Relaxed surfaces of TiCu2HgTe4 (P-42m)

Miller indices refer to the conventional cell with roughly a = 6.0 Å, c = 6.5 Å. A slab's termination, or an adsorbate's site, needn't be the most stable one. Unless it was free, the lattice is the bulk crystal's, which may come from another functional.

A (100) slab (12 Cu, 6 Hg, 24 Te and 6 Ti atoms), relaxed in r2SCAN:
48
Lattice="8.8092 0 0 0.5418 8.7925 0 0 0 32.8034" pbc="T T F"
Cu 0 0 7.827
Te 4.741 2.305 8.724
Te 4.61 6.487 8.724
Te 8.817 2.223 8.849
Te 0.534 6.569 8.849
Ti 4.675 4.396 10.323
Ti 0 0 10.439
Hg 2.503 2.097 10.37
Cu 6.708 2.204 10.37
Cu 2.643 6.589 10.37
Hg 6.848 6.695 10.37
Te 6.821 4.279 11.922
Te 2.53 4.514 11.922
Te 6.669 0.192 11.985
Te 2.682 8.6 11.985
Cu 0 0 13.412
Cu 4.675 4.396 13.354
Te 8.786 2.149 14.832
Te 4.701 2.257 14.812
Te 4.65 6.535 14.812
Te 0.565 6.643 14.832
Ti 0 0 16.41
Hg 2.349 2.186 16.402
Cu 6.737 2.193 16.402
Ti 4.675 4.396 16.394
Cu 2.614 6.6 16.402
Hg 7.002 6.607 16.402
Te 6.676 0.157 17.991
Te 6.819 4.241 17.971
Te 2.532 4.552 17.971
Te 2.675 8.635 17.991
Cu 0 0 19.449
Cu 4.675 4.396 19.391
Te 4.736 2.248 20.818
Te 4.615 6.545 20.818
Te 8.824 2.148 20.881
Te 0.527 6.644 20.881
Hg 2.428 2.027 22.434
Cu 6.746 2.163 22.433
Ti 4.675 4.396 22.365
Cu 2.605 6.629 22.433
Hg 6.923 6.765 22.434
Ti 0 0 22.481
Te 6.895 4.267 23.955
Te 2.456 4.526 23.955
Te 6.726 0.194 24.08
Te 2.625 8.599 24.08
Cu 4.675 4.396 24.976

A (100) slab (6 Cu, 3 Hg, 12 Te and 3 Ti atoms), relaxed in r2SCAN with the first 11 atoms held:
24
Lattice="6.0345 0 0 0 6.4177 0 0 0 31.3663" pbc="T T F"
Te 1.58 1.449 11.947
Te 4.454 4.969 11.947
Cu 0 0 13.384
Te 4.454 1.449 14.822
Te 1.58 4.969 14.822
Ti 0 0 16.402
Cu 3.017 0 16.402
Hg 0 3.209 16.402
Te 1.58 1.449 17.982
Te 4.454 4.969 17.982
Cu 0 0 19.419
Cu 0 0 7.787
Te 4.367 1.507 8.739
Te 1.667 4.91 8.739
Ti 0 0 10.391
Cu 3.017 0 10.36
Hg 0 3.209 10.37
Te 4.457 1.479 20.815
Te 1.578 4.939 20.815
Ti 0 0 22.39
Cu 3.017 0 22.381
Hg 0 3.209 22.529
Te 1.548 1.376 23.991
Te 4.486 5.042 23.991

A (001) slab (8 Cu, 4 Hg, 16 Te and 4 Ti atoms), relaxed in r2SCAN:
32
Lattice="6.0345 0 0 0 12.0689 0 0 0 27.5355" pbc="T T F"
Hg 0 0 7.598
Te 4.534 4.535 9.044
Te 1.501 7.534 9.044
Te 1.622 1.648 9.207
Te 4.413 10.421 9.207
Ti 0 6.034 10.536
Cu 3.017 6.034 10.503
Cu 3.017 0 10.605
Cu 5.98 3.053 10.565
Cu 0.054 9.016 10.565
Ti 0 0 10.673
Te 4.446 1.591 12.047
Te 1.606 4.435 11.998
Te 4.428 7.634 11.998
Te 1.588 10.477 12.047
Hg 0 6.034 13.691
Hg 0 0 13.844
Te 1.606 1.599 15.538
Te 4.446 4.443 15.488
Te 1.588 7.626 15.488
Te 4.428 10.47 15.538
Ti 0 6.034 16.862
Cu 3.017 6.034 16.93
Ti 0 0 17
Cu 3.017 0 17.032
Cu 5.98 2.981 16.97
Cu 0.054 9.088 16.97
Te 1.622 4.387 18.328
Te 4.413 7.682 18.328
Te 4.534 1.5 18.492
Te 1.501 10.569 18.492
Hg 0 6.034 19.937

A (111) slab (6 Cu, 3 Hg, 12 Te and 3 Ti atoms), relaxed in r2SCAN with the first 8 atoms held:
24
Lattice="8.534 0 0 4.267 7.7068 0 0 0 23.5833" pbc="T T F"
Hg 4.267 0.31 10.903
Cu 6.401 4.163 10.903
Cu 10.668 4.163 10.903
Te 4.267 5.426 11.621
Te 8.534 5.314 11.79
Te 2.032 1.775 11.878
Te 6.502 1.775 11.878
Ti 4.267 2.982 12.68
Te 4.267 7.57 6.845
Hg 8.534 2.367 7.816
Cu 6.341 6.559 7.803
Cu 10.727 6.559 7.803
Te 4.267 0.078 8.062
Te 6.293 4.092 8.326
Te 10.775 4.092 8.326
Ti 8.534 5.302 9.113
Hg 4.267 5.655 14.435
Cu 2.104 1.797 14.465
Cu 6.43 1.797 14.465
Te 4.267 2.942 15.333
Te 8.534 3.05 15.335
Te 6.47 7.129 15.513
Te 10.598 7.129 15.513
Ti 8.534 0.629 16.083

A (211) slab (10 Cu, 5 Hg, 20 Te and 5 Ti atoms), relaxed in r2SCAN with the first 16 atoms held:
40
Lattice="8.8092 0 0 -0.5418 10.6641 0 0 0 26.133" pbc="T T F"
Cu 4.675 1.497 11.23
Ti 0 6.829 11.23
Te 0.027 9.491 11.32
Te 4.107 9.581 11.258
Te 6.814 2.441 12.325
Te 2.537 2.18 12.505
Hg 2.338 5.017 12.474
Cu 6.742 5.017 12.474
Ti 4.675 3.205 13.718
Te -0.027 5.956 13.746
Cu 0 8.537 13.718
Te 4.702 5.866 13.808
Te 2.138 9.481 14.813
Cu 2.609 1.392 14.962
Hg 7.013 1.392 14.962
Te 6.671 9.219 14.992
Te 6.227 9.786 7.347
Te -0.138 3.068 7.488
Te 2.022 9.42 7.509
Hg 1.907 1.404 7.968
Cu 6.77 1.536 8.023
Ti 4.091 10.489 8.728
Te 4.575 2.487 8.851
Cu 0.025 4.895 9.164
Te 2.151 6.048 9.844
Hg 6.484 8.706 9.898
Te 6.66 5.818 10.027
Cu 2.063 8.649 9.962
Cu 4.689 4.938 16.217
Ti -0.003 10.211 16.191
Te 0.579 2.307 16.264
Te 4.649 2.341 16.255
Cu 6.72 8.412 17.443
Hg 2.392 8.455 17.41
Te 6.801 5.814 17.461
Te 2.572 5.607 17.57
Cu 0.537 1.02 18.343
Ti 4.694 6.676 18.566
Te -0.027 9.275 18.781
Te 4.718 9.24 18.867
